Relaxed structures: P2/c GdTaO4(001) on Pnnm OsAs2(010)

3 cells of GdTaO4(001) on 5 of OsAs2(010), with [010] along [100]; the film is strained by −0.9% and −1.8% in the plane and +1.1% along its normal. The learned potential PET-MAD placed the film on the substrate, for up to three pairs of terminations. DFT then relaxed up to 6 Å on each side of the interface, with the rest of the substrate held and the rest of the film rigid, and the same atoms of each slab alone.

The interface (80 As, 21 Gd, 84 O, 40 Os and 21 Ta atoms), relaxed in r2SCAN+rVV10:
246
Lattice="0 5.4111 0 -15.1369 0 0 0 0 56" pbc="T T F"
As -12.111 4.473 6.529
As -9.084 4.473 6.529
As -6.056 4.473 6.529
As -3.029 4.473 6.529
As -0.001 4.473 6.529
Os -13.627 2.79 7.544
Os -10.599 2.79 7.544
Os -7.572 2.79 7.544
Os -4.545 2.79 7.544
Os -1.517 2.79 7.544
As -15.135 0.958 8.228
As -12.108 0.958 8.228
As -9.08 0.958 8.228
As -6.053 0.958 8.228
As -3.026 0.958 8.228
As -13.621 3.623 9.717
As -10.594 3.623 9.717
As -7.566 3.623 9.717
As -4.539 3.623 9.717
As -1.511 3.623 9.717
Os -12.109 0.006 10.524
Os -9.081 0.006 10.524
Os -6.054 0.006 10.524
Os -3.027 0.006 10.524
Os 0.001 0.006 10.524
As -13.622 1.75 11.36
As -10.595 1.75 11.36
As -7.567 1.75 11.36
As -4.54 1.75 11.36
As -1.513 1.75 11.36
As -12.11 4.488 12.783
As -9.082 4.488 12.783
As -6.055 4.488 12.783
As -3.027 4.488 12.783
As 0 4.488 12.783
Os -13.623 2.706 13.612
Os -10.596 2.706 13.612
Os -7.569 2.706 13.612
Os -4.541 2.706 13.612
Os -1.514 2.706 13.612
As -12.11 0.923 14.441
As -9.082 0.923 14.441
As -6.055 0.923 14.441
As -3.027 0.923 14.441
As 0 0.923 14.441
As -13.623 3.629 15.882
As -10.596 3.629 15.882
As -7.569 3.629 15.882
As -4.541 3.629 15.882
As -1.514 3.629 15.882
Os -12.11 0 16.71
Os -9.082 0 16.71
Os -6.055 0 16.71
Os -3.027 0 16.71
Os 0 0 16.71
As -13.623 1.782 17.539
As -10.596 1.782 17.539
As -7.569 1.782 17.539
As -4.541 1.782 17.539
As -1.514 1.782 17.539
As -12.11 4.488 18.98
As -9.082 4.488 18.98
As -6.055 4.488 18.98
As -3.027 4.488 18.98
As 0 4.488 18.98
Os -13.623 2.706 19.809
Os -10.596 2.706 19.809
Os -7.569 2.706 19.809
Os -4.541 2.706 19.809
Os -1.514 2.706 19.809
As -12.11 0.923 20.637
As -9.082 0.923 20.637
As -6.055 0.923 20.637
As -3.027 0.923 20.637
As 0 0.923 20.637
As -13.623 3.629 22.078
As -10.596 3.629 22.078
As -7.569 3.629 22.078
As -4.541 3.629 22.078
As -1.514 3.629 22.078
Os -12.11 0 22.907
Os -9.082 0 22.907
Os -6.055 0 22.907
Os -3.027 0 22.907
Os 0 0 22.907
As -13.623 1.782 23.736
As -10.596 1.782 23.736
As -7.569 1.782 23.736
As -4.541 1.782 23.736
As -1.514 1.782 23.736
As -12.108 4.472 25.199
As -9.085 4.464 25.176
As -6.041 4.462 25.156
As -3.034 4.482 25.153
As -0.007 4.464 25.157
Os -13.638 2.708 26.003
Os -7.546 2.706 25.98
Os -4.52 2.696 25.988
Os -1.529 2.711 25.973
Os -10.606 2.692 26.057
As -9.018 0.904 26.821
As -6.022 0.919 26.792
As -3.036 0.906 26.801
As -0.031 0.934 26.795
As -12.166 0.915 26.879
As -7.484 3.642 28.232
As -1.539 3.7 28.21
As -4.517 3.628 28.28
As -13.706 3.652 28.273
As -10.617 3.85 28.402
Os -5.958 0.061 28.948
Os -8.767 0.072 29.034
Os -3.031 0.066 28.992
Os -0.099 0.116 28.969
Os -12.454 0.081 29.144
As -10.573 1.595 29.44
As -1.599 1.869 29.777
As -4.524 1.76 29.944
As -7.449 1.883 29.873
As -13.758 1.91 29.986
O -8.638 4.961 31.167
O -12.958 4.99 31.371
O -2.927 5.221 31.356
O -10.244 2.654 31.534
O -0.326 3.439 31.825
O -5.391 3.653 31.824
Gd -11.708 1.265 32.452
Ta -9.274 3.922 32.487
Gd -1.472 1.538 32.583
Gd -6.411 1.665 32.594
Ta -3.956 4.413 32.648
Ta -14.06 4.204 32.658
O -12.902 2.918 33.4
O -2.83 3.091 33.374
O -7.8 3.166 33.38
O -10.429 5.062 33.523
O -0.208 5.333 33.714
O -5.25 0.029 33.784
O -7.936 0.429 34.006
O -12.98 0.202 34.066
O -2.863 0.355 34.061
O -10.341 2.367 34.229
O -5.294 2.544 34.41
O -0.252 2.469 34.384
Ta -14.261 1.177 35.183
Ta -9.174 1.232 35.176
Ta -4.181 1.242 35.218
Gd -11.734 4.026 35.202
Gd -1.654 4.111 35.214
Gd -6.725 4.177 35.189
O -13.11 2.374 36.03
O -3.006 2.433 36.035
O -8.109 2.466 36.039
O -10.531 0.428 36.373
O -0.442 0.462 36.429
O -5.489 0.486 36.454
O -13.228 5.217 36.642
O -3.144 5.253 36.642
O -8.173 5.266 36.656
O -10.672 3.282 37.094
O -5.626 3.282 37.094
O -0.581 3.282 37.094
Gd -12.023 1.568 37.883
Gd -6.977 1.568 37.883
Gd -1.932 1.568 37.883
Ta -14.547 4.5 37.88
Ta -9.501 4.5 37.88
Ta -4.455 4.5 37.88
O -13.37 3.285 38.666
O -8.325 3.285 38.666
O -3.279 3.285 38.666
O -10.83 5.221 39.155
O -5.784 5.221 39.155
O -0.739 5.221 39.155
O -13.518 0.459 39.285
O -8.472 0.459 39.285
O -3.427 0.459 39.285
O -10.977 2.396 39.77
O -5.931 2.396 39.77
O -0.886 2.396 39.77
Ta -14.848 1.179 40.556
Ta -9.802 1.179 40.556
Ta -4.756 1.179 40.556
Gd -12.326 4.111 40.556
Gd -7.281 4.111 40.556
Gd -2.235 4.111 40.556
O -13.673 2.396 41.342
O -8.628 2.396 41.342
O -3.582 2.396 41.342
O -11.133 0.46 41.831
O -6.087 0.46 41.831
O -1.041 0.46 41.831
O -13.82 5.22 41.959
O -8.774 5.22 41.959
O -3.729 5.22 41.959
O -11.28 3.282 42.443
O -6.234 3.282 42.443
O -1.188 3.282 42.443
Gd -12.63 1.568 43.233
Gd -7.585 1.568 43.233
Gd -2.539 1.568 43.233
Ta -10.109 4.5 43.229
Ta -5.063 4.5 43.229
Ta -0.017 4.5 43.229
O -13.978 3.285 44.015
O -8.932 3.285 44.015
O -3.886 3.285 44.015
O -11.434 5.273 44.436
O -6.388 5.273 44.436
O -1.343 5.273 44.436
O -14.116 0.453 44.672
O -9.071 0.453 44.672
O -4.025 0.453 44.672
O -11.532 2.473 45.063
O -6.487 2.473 45.063
O -1.441 2.473 45.063
Ta -10.406 1.247 45.879
Ta -5.36 1.247 45.879
Ta -0.314 1.247 45.879
Gd -12.913 4.13 45.888
Gd -7.867 4.13 45.888
Gd -2.821 4.13 45.888
O -14.287 2.454 46.729
O -9.242 2.454 46.729
O -4.196 2.454 46.729
O -11.727 0.411 46.975
O -6.681 0.411 46.975
O -1.635 0.411 46.975
O -14.325 5.3 47.462
O -9.28 5.3 47.462
O -4.234 5.3 47.462
O -11.889 3.212 47.782
O -6.843 3.212 47.782
O -1.798 3.212 47.782
Gd -13.087 1.553 48.517
Gd -8.042 1.553 48.517
Gd -2.996 1.553 48.517
Ta -10.587 4.343 48.553
Ta -5.542 4.343 48.553
Ta -0.496 4.343 48.553
O -14.547 3.152 49.441
O -9.501 3.152 49.441
O -4.455 3.152 49.441
O -11.495 0.148 49.596
O -6.449 0.148 49.596
O -1.404 0.148 49.596

The strained slab of P2/c GdTaO4(001) alone (21 Gd, 84 O and 21 Ta atoms), relaxed in r2SCAN+rVV10:
126
Lattice="0 5.4111 0 -15.1369 0 0 0 0 32" pbc="T T F"
O -13.211 0.158 6.92
O -8.166 0.158 6.92
O -3.12 0.158 6.92
O -10.118 3.195 7.069
O -5.073 3.195 7.068
O -0.027 3.195 7.068
Gd -11.55 1.548 7.948
Gd -6.505 1.548 7.948
Gd -1.459 1.548 7.948
Ta -14.068 4.351 7.988
Ta -9.023 4.351 7.988
Ta -3.977 4.351 7.988
O -12.756 3.205 8.72
O -7.71 3.205 8.72
O -2.664 3.205 8.72
O -10.335 5.301 9.082
O -5.289 5.301 9.082
O -0.243 5.301 9.082
O -12.941 0.399 9.54
O -7.896 0.399 9.54
O -2.85 0.399 9.54
O -10.338 2.455 9.774
O -5.293 2.455 9.774
O -0.247 2.455 9.774
Ta -14.255 1.23 10.649
Ta -9.21 1.23 10.649
Ta -4.164 1.23 10.649
Gd -11.739 4.125 10.642
Gd -6.694 4.125 10.642
Gd -1.648 4.125 10.642
O -13.135 2.458 11.466
O -8.089 2.458 11.466
O -3.044 2.458 11.466
O -10.543 0.452 11.864
O -5.498 0.452 11.864
O -0.452 0.452 11.864
O -13.231 5.26 12.103
O -8.185 5.26 12.103
O -3.14 5.26 12.103
O -10.677 3.282 12.536
O -5.632 3.282 12.536
O -0.586 3.282 12.536
Gd -12.028 1.568 13.326
Gd -6.982 1.568 13.326
Gd -1.937 1.568 13.326
Ta -14.552 4.501 13.322
Ta -9.506 4.501 13.322
Ta -4.461 4.501 13.322
O -13.375 3.285 14.109
O -8.33 3.285 14.109
O -3.284 3.285 14.109
O -10.835 5.221 14.597
O -5.789 5.221 14.597
O -0.744 5.221 14.597
O -13.523 0.459 14.727
O -8.477 0.459 14.727
O -3.432 0.459 14.727
O -10.982 2.397 15.213
O -5.936 2.397 15.213
O -0.891 2.397 15.213
Ta -14.853 1.179 15.999
Ta -9.807 1.179 15.999
Ta -4.762 1.179 15.999
Gd -12.332 4.112 15.999
Gd -7.286 4.112 15.999
Gd -2.24 4.112 15.999
O -13.678 2.397 16.784
O -8.633 2.397 16.784
O -3.587 2.397 16.784
O -11.138 0.461 17.273
O -6.092 0.461 17.273
O -1.046 0.461 17.273
O -13.825 5.22 17.402
O -8.779 5.22 17.402
O -3.734 5.22 17.402
O -11.285 3.282 17.885
O -6.239 3.282 17.885
O -1.193 3.282 17.885
Gd -12.635 1.568 18.675
Gd -7.59 1.568 18.675
Gd -2.544 1.568 18.675
Ta -10.114 4.501 18.672
Ta -5.068 4.501 18.672
Ta -0.022 4.501 18.672
O -13.983 3.285 19.458
O -8.937 3.285 19.458
O -3.892 3.285 19.458
O -11.439 5.274 19.878
O -6.393 5.274 19.878
O -1.348 5.274 19.878
O -14.122 0.453 20.114
O -9.076 0.453 20.114
O -4.03 0.453 20.114
O -11.538 2.474 20.506
O -6.492 2.474 20.506
O -1.446 2.474 20.506
Ta -10.411 1.248 21.321
Ta -5.365 1.248 21.321
Ta -0.32 1.248 21.321
Gd -12.918 4.13 21.331
Gd -7.872 4.13 21.331
Gd -2.827 4.13 21.331
O -14.293 2.454 22.171
O -9.247 2.454 22.171
O -4.201 2.454 22.171
O -11.732 0.411 22.417
O -6.686 0.411 22.417
O -1.64 0.411 22.417
O -14.33 5.301 22.904
O -9.285 5.301 22.904
O -4.239 5.301 22.904
O -11.894 3.213 23.224
O -6.848 3.213 23.224
O -1.803 3.213 23.224
Gd -13.092 1.554 23.96
Gd -8.047 1.554 23.96
Gd -3.001 1.554 23.96
Ta -10.592 4.344 23.995
Ta -5.547 4.344 23.995
Ta -0.501 4.344 23.995
O -14.552 3.153 24.884
O -9.506 3.153 24.884
O -4.461 3.153 24.884
O -11.5 0.148 25.038
O -6.454 0.148 25.038
O -1.409 0.148 25.038
